Relaxed structures from a DFT study of these cases:
- a 2-atom Au cluster on bare TaC(100)
- a single Au adatom on bare TaC(100)
- a 3-atom Au cluster on bare TaC(100)
- a 4-atom Au cluster on bare TaC(100)
- a 5-atom Au cluster on bare TaC(100)
- a 6-atom Au cluster on bare TaC(100)

They can include metastable forms and reference structures, such as a clean host or a free molecule. Learned potentials proposed many of the starting structures, and made any amorphous part.

A slab (AuC52Ta52), relaxed in r2SCAN+rVV10 with the first 52 atoms held:
105
Lattice="11.3545 0 0 0 11.3545 0 0 0 25.2" pbc="T T F"
C 0 0 2
Ta 2.184 0.437 2
C 4.367 0.873 2
Ta 6.551 1.31 2
C 8.734 1.747 2
Ta 10.918 2.184 2
C 1.747 2.62 2
Ta 3.93 3.057 2
C 6.114 3.494 2
Ta 8.298 3.93 2
C 10.481 4.367 2
Ta 1.31 4.804 2
C 3.494 5.24 2
Ta 5.677 5.677 2
C 7.861 6.114 2
Ta 10.044 6.551 2
C 0.873 6.987 2
Ta 3.057 7.424 2
C 5.24 7.861 2
Ta 7.424 8.298 2
C 9.608 8.734 2
Ta 0.437 9.171 2
C 2.62 9.608 2
Ta 4.804 10.044 2
C 6.987 10.481 2
Ta 9.171 10.918 2
Ta 0 0 4.227
C 2.184 0.437 4.227
Ta 4.367 0.873 4.227
C 6.551 1.31 4.227
Ta 8.734 1.747 4.227
C 10.918 2.184 4.227
Ta 1.747 2.62 4.227
C 3.93 3.057 4.227
Ta 6.114 3.494 4.227
C 8.298 3.93 4.227
Ta 10.481 4.367 4.227
C 1.31 4.804 4.227
Ta 3.494 5.24 4.227
C 5.677 5.677 4.227
Ta 7.861 6.114 4.227
C 10.044 6.551 4.227
Ta 0.873 6.987 4.227
C 3.057 7.424 4.227
Ta 5.24 7.861 4.227
C 7.424 8.298 4.227
Ta 9.608 8.734 4.227
C 0.437 9.171 4.227
Ta 2.62 9.608 4.227
C 4.804 10.044 4.227
Ta 6.987 10.481 4.227
C 9.171 10.918 4.227
Ta 2.179 0.46 6.414
Ta 6.552 1.304 6.403
Ta 10.938 2.186 6.415
Ta 3.916 3.069 6.416
Ta 8.298 3.93 6.399
Ta 1.324 4.792 6.416
Ta 5.657 5.675 6.415
Ta 10.043 6.557 6.403
Ta 3.061 7.4 6.414
Ta 7.421 8.298 6.409
Ta 0.437 9.178 6.403
Ta 4.804 10.038 6.404
Ta 9.174 10.917 6.409
C 0.002 0.003 6.479
C 4.367 0.874 6.471
C 8.739 1.748 6.475
C 1.75 2.625 6.497
C 6.113 3.49 6.472
C 10.482 4.37 6.472
C 3.491 5.236 6.497
C 7.856 6.113 6.475
C 0.873 6.987 6.471
C 5.239 7.858 6.479
C 9.607 8.736 6.475
C 2.62 9.608 6.475
C 6.988 10.48 6.475
Ta 4.376 0.867 8.544
Ta 8.741 1.75 8.546
Ta 6.122 3.483 8.544
Ta 10.473 4.378 8.544
Ta 7.854 6.111 8.546
Ta 0.865 6.994 8.544
Ta 9.605 8.734 8.55
Ta 2.62 9.608 8.543
Ta 6.99 10.482 8.55
Ta 0.002 0 8.556
Ta 1.746 2.618 8.639
C 3.972 3.027 8.634
C 1.268 4.834 8.633
Ta 3.494 5.242 8.638
Ta 5.238 7.86 8.556
C 2.191 0.439 8.738
C 6.555 1.306 8.724
C 10.919 2.192 8.738
C 8.297 3.93 8.72
C 5.676 5.669 8.738
C 10.04 6.555 8.724
C 3.049 7.422 8.738
C 7.423 8.295 8.726
C 0.434 9.179 8.722
C 4.806 10.036 8.722
C 9.172 10.92 8.726
Au 2.619 3.928 10.959

A slab (AuC52Ta52), relaxed in r2SCAN+rVV10 with the first 52 atoms held:
105
Lattice="11.3545 0 0 0 11.3545 0 0 0 25.2" pbc="T T F"
C 0 0 2
Ta 2.184 0.437 2
C 4.367 0.873 2
Ta 6.551 1.31 2
C 8.734 1.747 2
Ta 10.918 2.184 2
C 1.747 2.62 2
Ta 3.93 3.057 2
C 6.114 3.494 2
Ta 8.298 3.93 2
C 10.481 4.367 2
Ta 1.31 4.804 2
C 3.494 5.24 2
Ta 5.677 5.677 2
C 7.861 6.114 2
Ta 10.044 6.551 2
C 0.873 6.987 2
Ta 3.057 7.424 2
C 5.24 7.861 2
Ta 7.424 8.298 2
C 9.608 8.734 2
Ta 0.437 9.171 2
C 2.62 9.608 2
Ta 4.804 10.044 2
C 6.987 10.481 2
Ta 9.171 10.918 2
Ta 0 0 4.227
C 2.184 0.437 4.227
Ta 4.367 0.873 4.227
C 6.551 1.31 4.227
Ta 8.734 1.747 4.227
C 10.918 2.184 4.227
Ta 1.747 2.62 4.227
C 3.93 3.057 4.227
Ta 6.114 3.494 4.227
C 8.298 3.93 4.227
Ta 10.481 4.367 4.227
C 1.31 4.804 4.227
Ta 3.494 5.24 4.227
C 5.677 5.677 4.227
Ta 7.861 6.114 4.227
C 10.044 6.551 4.227
Ta 0.873 6.987 4.227
C 3.057 7.424 4.227
Ta 5.24 7.861 4.227
C 7.424 8.298 4.227
Ta 9.608 8.734 4.227
C 0.437 9.171 4.227
Ta 2.62 9.608 4.227
C 4.804 10.044 4.227
Ta 6.987 10.481 4.227
C 9.171 10.918 4.227
Ta 2.183 0.437 6.411
Ta 6.55 1.318 6.406
Ta 10.918 2.181 6.41
Ta 3.927 3.056 6.41
Ta 8.29 3.962 6.417
Ta 1.302 4.803 6.406
Ta 5.709 5.684 6.417
Ta 10.012 6.543 6.417
Ta 3.065 7.425 6.406
Ta 7.431 8.266 6.417
Ta 0.439 9.172 6.41
Ta 4.803 10.047 6.41
Ta 9.171 10.91 6.406
C 4.368 0.875 6.477
C 8.732 1.751 6.474
C 1.745 2.621 6.477
C 6.112 3.497 6.48
C 10.478 4.365 6.48
C 3.497 5.242 6.474
C 7.861 6.114 6.483
C 0.869 6.986 6.474
C 5.244 7.863 6.48
C 9.609 8.731 6.48
C 2.622 9.607 6.477
C 6.989 10.477 6.474
C -0.001 11.353 6.477
Ta 8.733 1.745 8.544
Ta 3.491 5.242 8.544
Ta 0.876 6.986 8.544
Ta 6.989 10.483 8.544
Ta 11.353 0.003 8.552
Ta 4.368 0.87 8.552
Ta 1.75 2.621 8.552
Ta 6.111 3.49 8.557
Ta 10.484 4.364 8.557
Ta 5.237 7.864 8.557
Ta 9.611 8.738 8.556
Ta 2.617 9.607 8.552
C 2.183 0.437 8.727
C 6.551 1.312 8.724
C 10.916 2.181 8.725
C 3.928 3.058 8.725
C 8.3 3.914 8.694
C 1.309 4.804 8.724
C 5.661 5.675 8.694
Ta 7.86 6.114 8.719
C 10.06 6.553 8.694
C 3.058 7.423 8.724
C 7.421 8.313 8.694
C 0.439 9.169 8.725
C 4.805 10.046 8.725
C 9.17 10.916 8.724
Au 7.861 6.114 11.286

A slab (AuC52Ta52), relaxed in RPBE with the first 52 atoms held:
105
Lattice="11.3545 0 0 0 11.3545 0 0 0 25.2" pbc="T T F"
C 0 0 2
Ta 2.184 0.437 2
C 4.367 0.873 2
Ta 6.551 1.31 2
C 8.734 1.747 2
Ta 10.918 2.184 2
C 1.747 2.62 2
Ta 3.93 3.057 2
C 6.114 3.494 2
Ta 8.298 3.93 2
C 10.481 4.367 2
Ta 1.31 4.804 2
C 3.494 5.24 2
Ta 5.677 5.677 2
C 7.861 6.114 2
Ta 10.044 6.551 2
C 0.873 6.987 2
Ta 3.057 7.424 2
C 5.24 7.861 2
Ta 7.424 8.298 2
C 9.608 8.734 2
Ta 0.437 9.171 2
C 2.62 9.608 2
Ta 4.804 10.044 2
C 6.987 10.481 2
Ta 9.171 10.918 2
Ta 0 0 4.227
C 2.184 0.437 4.227
Ta 4.367 0.873 4.227
C 6.551 1.31 4.227
Ta 8.734 1.747 4.227
C 10.918 2.184 4.227
Ta 1.747 2.62 4.227
C 3.93 3.057 4.227
Ta 6.114 3.494 4.227
C 8.298 3.93 4.227
Ta 10.481 4.367 4.227
C 1.31 4.804 4.227
Ta 3.494 5.24 4.227
C 5.677 5.677 4.227
Ta 7.861 6.114 4.227
C 10.044 6.551 4.227
Ta 0.873 6.987 4.227
C 3.057 7.424 4.227
Ta 5.24 7.861 4.227
C 7.424 8.298 4.227
Ta 9.608 8.734 4.227
C 0.437 9.171 4.227
Ta 2.62 9.608 4.227
C 4.804 10.044 4.227
Ta 6.987 10.481 4.227
C 9.171 10.918 4.227
Ta 2.18 0.457 6.45
Ta 6.552 1.305 6.437
Ta 3.918 3.067 6.45
Ta 8.298 3.93 6.433
Ta 1.322 4.793 6.45
Ta 10.043 6.556 6.437
Ta 3.061 7.404 6.45
Ta 7.42 8.298 6.443
Ta 0.438 9.177 6.438
Ta 4.803 10.038 6.438
Ta 9.174 10.918 6.443
C 0.002 0.002 6.507
C 4.367 0.873 6.497
C 8.739 1.748 6.501
Ta 10.935 2.186 6.451
C 1.75 2.624 6.526
C 6.113 3.491 6.498
C 10.482 4.37 6.498
C 3.491 5.237 6.526
Ta 5.66 5.675 6.451
C 7.856 6.113 6.501
C 0.873 6.987 6.497
C 5.239 7.858 6.507
C 9.607 8.736 6.502
C 2.62 9.608 6.501
C 6.988 10.48 6.502
Ta 0.003 0.002 8.613
Ta 4.376 0.867 8.599
Ta 8.74 1.749 8.602
Ta 6.123 3.484 8.598
Ta 10.472 4.377 8.599
Ta 7.855 6.112 8.602
Ta 0.865 6.994 8.599
Ta 5.238 7.859 8.613
Ta 9.605 8.734 8.606
Ta 2.62 9.608 8.599
Ta 6.99 10.481 8.606
Ta 1.748 2.622 8.703
C 3.968 3.03 8.701
C 1.273 4.831 8.701
Ta 3.492 5.239 8.702
C 2.191 0.439 8.808
C 6.554 1.306 8.795
C 10.918 2.192 8.808
C 8.297 3.93 8.789
C 5.677 5.669 8.808
C 10.041 6.554 8.795
C 3.049 7.422 8.808
C 7.423 8.295 8.797
C 0.435 9.179 8.792
C 4.806 10.036 8.792
C 9.172 10.92 8.797
Au 2.619 3.929 11.13

A slab (AuC52Ta52), relaxed in PBEsol with the first 52 atoms held:
105
Lattice="11.3545 0 0 0 11.3545 0 0 0 25.2" pbc="T T F"
C 0 0 2
Ta 2.184 0.437 2
C 4.367 0.873 2
Ta 6.551 1.31 2
C 8.734 1.747 2
Ta 10.918 2.184 2
C 1.747 2.62 2
Ta 3.93 3.057 2
C 6.114 3.494 2
Ta 8.298 3.93 2
C 10.481 4.367 2
Ta 1.31 4.804 2
C 3.494 5.24 2
Ta 5.677 5.677 2
C 7.861 6.114 2
Ta 10.044 6.551 2
C 0.873 6.987 2
Ta 3.057 7.424 2
C 5.24 7.861 2
Ta 7.424 8.298 2
C 9.608 8.734 2
Ta 0.437 9.171 2
C 2.62 9.608 2
Ta 4.804 10.044 2
C 6.987 10.481 2
Ta 9.171 10.918 2
Ta 0 0 4.227
C 2.184 0.437 4.227
Ta 4.367 0.873 4.227
C 6.551 1.31 4.227
Ta 8.734 1.747 4.227
C 10.918 2.184 4.227
Ta 1.747 2.62 4.227
C 3.93 3.057 4.227
Ta 6.114 3.494 4.227
C 8.298 3.93 4.227
Ta 10.481 4.367 4.227
C 1.31 4.804 4.227
Ta 3.494 5.24 4.227
C 5.677 5.677 4.227
Ta 7.861 6.114 4.227
C 10.044 6.551 4.227
Ta 0.873 6.987 4.227
C 3.057 7.424 4.227
Ta 5.24 7.861 4.227
C 7.424 8.298 4.227
Ta 9.608 8.734 4.227
C 0.437 9.171 4.227
Ta 2.62 9.608 4.227
C 4.804 10.044 4.227
Ta 6.987 10.481 4.227
C 9.171 10.918 4.227
Ta 2.179 0.459 6.404
Ta 6.552 1.304 6.393
Ta 10.937 2.186 6.405
Ta 3.917 3.068 6.408
Ta 8.298 3.93 6.39
Ta 1.323 4.792 6.408
Ta 5.658 5.675 6.405
Ta 10.043 6.556 6.394
Ta 3.062 7.402 6.404
Ta 7.421 8.298 6.399
Ta 0.437 9.177 6.394
Ta 4.804 10.038 6.394
Ta 9.174 10.917 6.399
C 0.002 0.002 6.463
C 4.367 0.874 6.455
C 8.739 1.748 6.458
C 1.749 2.624 6.477
C 6.113 3.491 6.455
C 10.482 4.37 6.455
C 3.491 5.237 6.477
C 7.856 6.113 6.458
C 0.873 6.987 6.455
C 5.239 7.859 6.463
C 9.607 8.736 6.459
C 2.62 9.608 6.458
C 6.988 10.48 6.459
Ta 0.002 0 8.532
Ta 4.376 0.867 8.521
Ta 8.741 1.75 8.523
Ta 6.122 3.484 8.521
Ta 10.473 4.377 8.521
Ta 7.854 6.111 8.523
Ta 0.865 6.994 8.521
Ta 5.239 7.861 8.532
Ta 9.605 8.734 8.526
Ta 2.62 9.608 8.52
Ta 6.99 10.482 8.526
Ta 1.745 2.616 8.61
C 3.971 3.028 8.622
C 1.27 4.833 8.622
Ta 3.496 5.244 8.609
C 2.191 0.438 8.712
C 6.554 1.306 8.699
C 10.918 2.191 8.713
C 8.297 3.93 8.696
C 5.677 5.67 8.713
C 10.041 6.554 8.699
C 3.05 7.423 8.712
C 7.423 8.295 8.701
C 0.435 9.179 8.698
C 4.806 10.036 8.698
C 9.172 10.92 8.701
Au 2.619 3.929 10.909

A slab (Au2C52Ta52), relaxed in r2SCAN+rVV10 with the first 52 atoms held:
106
Lattice="11.3545 0 0 0 11.3545 0 0 0 25.2" pbc="T T F"
C 0 0 2
Ta 2.184 0.437 2
C 4.367 0.873 2
Ta 6.551 1.31 2
C 8.734 1.747 2
Ta 10.918 2.184 2
C 1.747 2.62 2
Ta 3.93 3.057 2
C 6.114 3.494 2
Ta 8.298 3.93 2
C 10.481 4.367 2
Ta 1.31 4.804 2
C 3.494 5.24 2
Ta 5.677 5.677 2
C 7.861 6.114 2
Ta 10.044 6.551 2
C 0.873 6.987 2
Ta 3.057 7.424 2
C 5.24 7.861 2
Ta 7.424 8.298 2
C 9.608 8.734 2
Ta 0.437 9.171 2
C 2.62 9.608 2
Ta 4.804 10.044 2
C 6.987 10.481 2
Ta 9.171 10.918 2
Ta 0 0 4.227
C 2.184 0.437 4.227
Ta 4.367 0.873 4.227
C 6.551 1.31 4.227
Ta 8.734 1.747 4.227
C 10.918 2.184 4.227
Ta 1.747 2.62 4.227
C 3.93 3.057 4.227
Ta 6.114 3.494 4.227
C 8.298 3.93 4.227
Ta 10.481 4.367 4.227
C 1.31 4.804 4.227
Ta 3.494 5.24 4.227
C 5.677 5.677 4.227
Ta 7.861 6.114 4.227
C 10.044 6.551 4.227
Ta 0.873 6.987 4.227
C 3.057 7.424 4.227
Ta 5.24 7.861 4.227
C 7.424 8.298 4.227
Ta 9.608 8.734 4.227
C 0.437 9.171 4.227
Ta 2.62 9.608 4.227
C 4.804 10.044 4.227
Ta 6.987 10.481 4.227
C 9.171 10.918 4.227
Ta 2.181 0.434 6.408
Ta 6.547 1.333 6.409
Ta 10.911 2.186 6.405
Ta 3.957 3.061 6.411
Ta 8.264 3.94 6.421
Ta 1.314 4.805 6.397
Ta 5.689 5.666 6.425
Ta 10.024 6.547 6.409
Ta 3.084 7.429 6.412
Ta 7.408 8.283 6.417
Ta 0.442 9.17 6.402
Ta 4.806 10.034 6.404
Ta 9.176 10.917 6.403
C 0 0.001 6.475
C 4.367 0.872 6.478
C 8.73 1.751 6.48
C 1.75 2.622 6.473
C 6.112 3.493 6.481
C 10.475 4.367 6.477
C 3.497 5.24 6.472
C 7.856 6.116 6.497
C 0.875 6.986 6.474
C 5.245 7.857 6.506
C 9.605 8.733 6.47
C 2.623 9.606 6.482
C 6.989 10.483 6.471
Ta 0.002 0.003 8.549
Ta 1.744 2.622 8.542
Ta 10.478 4.369 8.547
Ta 3.491 5.233 8.549
Ta 0.871 6.984 8.541
Ta 9.609 8.742 8.543
Ta 6.998 10.488 8.542
Ta 4.364 0.863 8.551
Ta 8.737 1.748 8.556
C 5.638 5.644 8.599
Ta 7.868 6.121 8.627
Ta 5.242 7.884 8.65
Ta 2.619 9.601 8.557
C 2.184 0.436 8.724
C 6.552 1.299 8.708
C 10.915 2.184 8.726
C 3.912 3.049 8.701
Ta 6.106 3.468 8.688
C 8.311 3.933 8.7
C 1.302 4.801 8.717
C 10.042 6.554 8.732
C 3.057 7.419 8.737
C 7.451 8.328 8.657
C 0.444 9.172 8.722
C 4.811 10.043 8.734
C 9.173 10.919 8.722
Au 6.284 6.613 10.909
Au 6.22 3.846 11.288

A slab (Au2C52Ta52), relaxed in r2SCAN+rVV10 with the first 52 atoms held:
106
Lattice="11.3545 0 0 0 11.3545 0 0 0 25.2" pbc="T T F"
C 0 0 2
Ta 2.184 0.437 2
C 4.367 0.873 2
Ta 6.551 1.31 2
C 8.734 1.747 2
Ta 10.918 2.184 2
C 1.747 2.62 2
Ta 3.93 3.057 2
C 6.114 3.494 2
Ta 8.298 3.93 2
C 10.481 4.367 2
Ta 1.31 4.804 2
C 3.494 5.24 2
Ta 5.677 5.677 2
C 7.861 6.114 2
Ta 10.044 6.551 2
C 0.873 6.987 2
Ta 3.057 7.424 2
C 5.24 7.861 2
Ta 7.424 8.298 2
C 9.608 8.734 2
Ta 0.437 9.171 2
C 2.62 9.608 2
Ta 4.804 10.044 2
C 6.987 10.481 2
Ta 9.171 10.918 2
Ta 0 0 4.227
C 2.184 0.437 4.227
Ta 4.367 0.873 4.227
C 6.551 1.31 4.227
Ta 8.734 1.747 4.227
C 10.918 2.184 4.227
Ta 1.747 2.62 4.227
C 3.93 3.057 4.227
Ta 6.114 3.494 4.227
C 8.298 3.93 4.227
Ta 10.481 4.367 4.227
C 1.31 4.804 4.227
Ta 3.494 5.24 4.227
C 5.677 5.677 4.227
Ta 7.861 6.114 4.227
C 10.044 6.551 4.227
Ta 0.873 6.987 4.227
C 3.057 7.424 4.227
Ta 5.24 7.861 4.227
C 7.424 8.298 4.227
Ta 9.608 8.734 4.227
C 0.437 9.171 4.227
Ta 2.62 9.608 4.227
C 4.804 10.044 4.227
Ta 6.987 10.481 4.227
C 9.171 10.918 4.227
Ta 2.178 0.44 6.404
Ta 6.556 1.321 6.412
Ta 10.891 2.2 6.419
Ta 3.945 3.061 6.406
Ta 8.298 3.93 6.417
Ta 1.295 4.8 6.406
Ta 5.704 5.661 6.419
Ta 10.039 6.539 6.412
Ta 3.063 7.421 6.404
Ta 7.427 8.281 6.405
Ta 0.442 9.174 6.403
Ta 4.798 10.041 6.403
Ta 9.167 10.935 6.405
C 11.35 0.007 6.48
C 4.366 0.873 6.471
C 8.727 1.749 6.495
C 1.743 2.622 6.48
C 6.117 3.49 6.495
C 10.478 4.371 6.495
C 3.497 5.239 6.48
C 7.868 6.112 6.495
C 0.875 6.987 6.471
C 5.245 7.854 6.48
C 9.61 8.737 6.47
C 2.62 9.608 6.475
C 6.985 10.478 6.47
Ta 4.362 0.864 8.544
Ta 1.743 2.623 8.549
Ta 3.497 5.238 8.549
Ta 0.878 6.997 8.544
Ta 9.615 8.745 8.54
Ta 2.62 9.608 8.548
Ta 6.98 10.471 8.54
Ta 11.349 0.009 8.552
C 6.519 1.266 8.645
Ta 8.722 1.738 8.63
Ta 6.107 3.482 8.63
C 8.297 3.93 8.559
Ta 10.488 4.379 8.63
Ta 7.873 6.123 8.63
C 10.076 6.595 8.645
Ta 5.246 7.851 8.552
C 2.174 0.436 8.722
C 10.91 2.191 8.749
C 3.926 3.048 8.731
C 1.314 4.813 8.731
C 5.685 5.67 8.749
C 3.066 7.425 8.722
C 7.432 8.294 8.729
C 0.438 9.177 8.723
C 4.803 10.039 8.722
C 9.163 10.921 8.729
Au 7.508 2.755 10.979
Au 9.089 5.104 10.979

A slab (Au2C52Ta52), relaxed in r2SCAN+rVV10 with the first 52 atoms held:
106
Lattice="11.3545 0 0 0 11.3545 0 0 0 25.2" pbc="T T F"
C 0 0 2
Ta 2.184 0.437 2
C 4.367 0.873 2
Ta 6.551 1.31 2
C 8.734 1.747 2
Ta 10.918 2.184 2
C 1.747 2.62 2
Ta 3.93 3.057 2
C 6.114 3.494 2
Ta 8.298 3.93 2
C 10.481 4.367 2
Ta 1.31 4.804 2
C 3.494 5.24 2
Ta 5.677 5.677 2
C 7.861 6.114 2
Ta 10.044 6.551 2
C 0.873 6.987 2
Ta 3.057 7.424 2
C 5.24 7.861 2
Ta 7.424 8.298 2
C 9.608 8.734 2
Ta 0.437 9.171 2
C 2.62 9.608 2
Ta 4.804 10.044 2
C 6.987 10.481 2
Ta 9.171 10.918 2
Ta 0 0 4.227
C 2.184 0.437 4.227
Ta 4.367 0.873 4.227
C 6.551 1.31 4.227
Ta 8.734 1.747 4.227
C 10.918 2.184 4.227
Ta 1.747 2.62 4.227
C 3.93 3.057 4.227
Ta 6.114 3.494 4.227
C 8.298 3.93 4.227
Ta 10.481 4.367 4.227
C 1.31 4.804 4.227
Ta 3.494 5.24 4.227
C 5.677 5.677 4.227
Ta 7.861 6.114 4.227
C 10.044 6.551 4.227
Ta 0.873 6.987 4.227
C 3.057 7.424 4.227
Ta 5.24 7.861 4.227
C 7.424 8.298 4.227
Ta 9.608 8.734 4.227
C 0.437 9.171 4.227
Ta 2.62 9.608 4.227
C 4.804 10.044 4.227
Ta 6.987 10.481 4.227
C 9.171 10.918 4.227
Ta 2.179 0.432 6.414
Ta 6.549 1.312 6.403
Ta 10.918 2.185 6.403
Ta 3.933 3.058 6.404
Ta 8.296 3.929 6.404
Ta 1.31 4.804 6.406
Ta 5.679 5.675 6.405
Ta 10.045 6.558 6.415
Ta 3.053 7.426 6.414
Ta 7.423 8.297 6.403
Ta 0.436 9.171 6.425
Ta 4.803 10.044 6.406
Ta 9.178 10.914 6.415
C 0 0.003 6.487
C 4.367 0.874 6.474
C 8.734 1.746 6.474
C 1.749 2.62 6.473
C 6.114 3.493 6.474
C 10.479 4.369 6.473
C 3.495 5.24 6.475
C 7.861 6.113 6.475
C 0.874 6.985 6.482
C 5.24 7.858 6.473
C 9.605 8.734 6.486
C 2.622 9.608 6.482
C 6.988 10.483 6.473
Ta 4.367 0.879 8.55
Ta 8.727 1.747 8.549
Ta 1.754 2.628 8.547
Ta 6.114 3.492 8.549
Ta 10.476 4.36 8.546
Ta 7.861 6.105 8.55
Ta 5.248 7.855 8.547
Ta 6.979 10.488 8.547
Ta 11.349 0.05 8.573
Ta 3.502 5.241 8.55
Ta 0.882 6.941 8.562
Ta 9.559 8.726 8.572
C 0.447 9.164 8.617
Ta 2.667 9.613 8.562
C 2.189 0.439 8.718
C 6.554 1.311 8.725
C 10.917 2.183 8.732
C 3.932 3.054 8.725
C 8.297 3.934 8.725
C 1.311 4.8 8.735
C 5.675 5.677 8.725
C 10.041 6.546 8.719
C 3.06 7.42 8.722
C 7.424 8.297 8.732
C 4.807 10.045 8.735
C 9.166 10.923 8.713
Au 0.321 9.258 10.685
Au 0.195 9.352 13.167

A slab (Au2C52Ta52), relaxed in r2SCAN+rVV10 with the first 52 atoms held:
106
Lattice="11.3545 0 0 0 11.3545 0 0 0 25.2" pbc="T T F"
C 0 0 2
Ta 2.184 0.437 2
C 4.367 0.873 2
Ta 6.551 1.31 2
C 8.734 1.747 2
Ta 10.918 2.184 2
C 1.747 2.62 2
Ta 3.93 3.057 2
C 6.114 3.494 2
Ta 8.298 3.93 2
C 10.481 4.367 2
Ta 1.31 4.804 2
C 3.494 5.24 2
Ta 5.677 5.677 2
C 7.861 6.114 2
Ta 10.044 6.551 2
C 0.873 6.987 2
Ta 3.057 7.424 2
C 5.24 7.861 2
Ta 7.424 8.298 2
C 9.608 8.734 2
Ta 0.437 9.171 2
C 2.62 9.608 2
Ta 4.804 10.044 2
C 6.987 10.481 2
Ta 9.171 10.918 2
Ta 0 0 4.227
C 2.184 0.437 4.227
Ta 4.367 0.873 4.227
C 6.551 1.31 4.227
Ta 8.734 1.747 4.227
C 10.918 2.184 4.227
Ta 1.747 2.62 4.227
C 3.93 3.057 4.227
Ta 6.114 3.494 4.227
C 8.298 3.93 4.227
Ta 10.481 4.367 4.227
C 1.31 4.804 4.227
Ta 3.494 5.24 4.227
C 5.677 5.677 4.227
Ta 7.861 6.114 4.227
C 10.044 6.551 4.227
Ta 0.873 6.987 4.227
C 3.057 7.424 4.227
Ta 5.24 7.861 4.227
C 7.424 8.298 4.227
Ta 9.608 8.734 4.227
C 0.437 9.171 4.227
Ta 2.62 9.608 4.227
C 4.804 10.044 4.227
Ta 6.987 10.481 4.227
C 9.171 10.918 4.227
Ta 2.182 0.438 6.407
Ta 6.551 1.312 6.404
Ta 10.92 2.185 6.404
Ta 3.929 3.055 6.408
Ta 8.297 3.932 6.409
Ta 1.312 4.801 6.406
Ta 5.68 5.681 6.414
Ta 10.042 6.558 6.416
Ta 3.058 7.424 6.41
Ta 7.425 8.298 6.427
Ta 0.439 9.171 6.403
Ta 4.812 10.044 6.416
Ta 9.168 10.91 6.416
C 0 0 6.475
C 4.367 0.874 6.476
C 8.737 1.747 6.475
C 1.747 2.62 6.475
C 6.112 3.494 6.474
C 10.482 4.368 6.476
C 3.494 5.239 6.476
C 7.862 6.112 6.483
C 0.875 6.985 6.475
C 5.238 7.861 6.482
C 9.611 8.735 6.488
C 2.623 9.61 6.475
C 6.988 10.484 6.488
Ta 8.742 1.756 8.549
Ta 6.109 3.486 8.549
Ta 2.614 9.612 8.549
Ta 0.001 0.008 8.551
Ta 4.357 0.873 8.552
Ta 1.745 2.62 8.551
Ta 10.486 4.367 8.552
Ta 3.494 5.232 8.553
Ta 7.865 6.069 8.561
Ta 0.883 6.979 8.55
Ta 5.196 7.851 8.56
C 7.41 8.278 8.63
Ta 9.662 8.739 8.578
Ta 6.978 10.532 8.578
C 2.187 0.438 8.725
C 6.551 1.309 8.731
C 10.92 2.18 8.724
C 3.93 3.059 8.724
C 8.299 3.926 8.736
C 1.308 4.802 8.724
C 5.673 5.674 8.724
C 10.047 6.545 8.718
C 3.052 7.423 8.735
C 0.435 9.172 8.731
C 4.799 10.047 8.719
C 9.178 10.925 8.705
Au 7.609 8.544 10.689
Au 7.895 8.916 13.134

A slab (Au2C52Ta52), relaxed in RPBE with the first 52 atoms held:
106
Lattice="11.3545 0 0 0 11.3545 0 0 0 25.2" pbc="T T F"
C 0 0 2
Ta 2.184 0.437 2
C 4.367 0.873 2
Ta 6.551 1.31 2
C 8.734 1.747 2
Ta 10.918 2.184 2
C 1.747 2.62 2
Ta 3.93 3.057 2
C 6.114 3.494 2
Ta 8.298 3.93 2
C 10.481 4.367 2
Ta 1.31 4.804 2
C 3.494 5.24 2
Ta 5.677 5.677 2
C 7.861 6.114 2
Ta 10.044 6.551 2
C 0.873 6.987 2
Ta 3.057 7.424 2
C 5.24 7.861 2
Ta 7.424 8.298 2
C 9.608 8.734 2
Ta 0.437 9.171 2
C 2.62 9.608 2
Ta 4.804 10.044 2
C 6.987 10.481 2
Ta 9.171 10.918 2
Ta 0 0 4.227
C 2.184 0.437 4.227
Ta 4.367 0.873 4.227
C 6.551 1.31 4.227
Ta 8.734 1.747 4.227
C 10.918 2.184 4.227
Ta 1.747 2.62 4.227
C 3.93 3.057 4.227
Ta 6.114 3.494 4.227
C 8.298 3.93 4.227
Ta 10.481 4.367 4.227
C 1.31 4.804 4.227
Ta 3.494 5.24 4.227
C 5.677 5.677 4.227
Ta 7.861 6.114 4.227
C 10.044 6.551 4.227
Ta 0.873 6.987 4.227
C 3.057 7.424 4.227
Ta 5.24 7.861 4.227
C 7.424 8.298 4.227
Ta 9.608 8.734 4.227
C 0.437 9.171 4.227
Ta 2.62 9.608 4.227
C 4.804 10.044 4.227
Ta 6.987 10.481 4.227
C 9.171 10.918 4.227
Ta 2.183 0.435 6.442
Ta 6.547 1.331 6.445
Ta 10.911 2.186 6.439
Ta 3.954 3.06 6.448
Ta 1.313 4.806 6.431
Ta 10.026 6.547 6.446
Ta 3.08 7.427 6.449
Ta 0.442 9.17 6.437
Ta 4.806 10.034 6.442
Ta 9.174 10.918 6.437
C 0.001 0.001 6.502
C 4.367 0.872 6.503
C 8.731 1.751 6.506
C 1.749 2.622 6.498
C 6.112 3.494 6.512
Ta 8.267 3.94 6.458
C 10.475 4.367 6.504
C 3.496 5.239 6.499
Ta 5.688 5.667 6.457
C 7.856 6.116 6.524
C 0.875 6.987 6.5
C 5.245 7.856 6.532
Ta 7.411 8.284 6.45
C 9.606 8.733 6.497
C 2.623 9.606 6.509
C 6.989 10.483 6.497
Ta 0.002 0.002 8.605
Ta 4.364 0.866 8.605
Ta 8.737 1.747 8.611
Ta 1.742 2.621 8.597
Ta 10.478 4.37 8.603
Ta 3.489 5.234 8.605
Ta 0.873 6.985 8.597
Ta 9.611 8.741 8.598
Ta 2.622 9.602 8.614
Ta 6.996 10.487 8.596
C 5.646 5.653 8.67
Ta 7.86 6.123 8.69
Ta 5.246 7.874 8.708
C 7.449 8.327 8.723
C 2.184 0.436 8.795
C 6.551 1.3 8.774
C 10.915 2.184 8.796
C 3.911 3.049 8.766
Ta 6.108 3.474 8.757
C 8.31 3.933 8.771
C 1.303 4.801 8.786
C 10.044 6.555 8.801
C 3.057 7.419 8.808
C 0.444 9.172 8.793
C 4.811 10.044 8.802
C 9.173 10.918 8.794
Au 6.352 6.72 11.102
Au 6.168 3.817 11.428
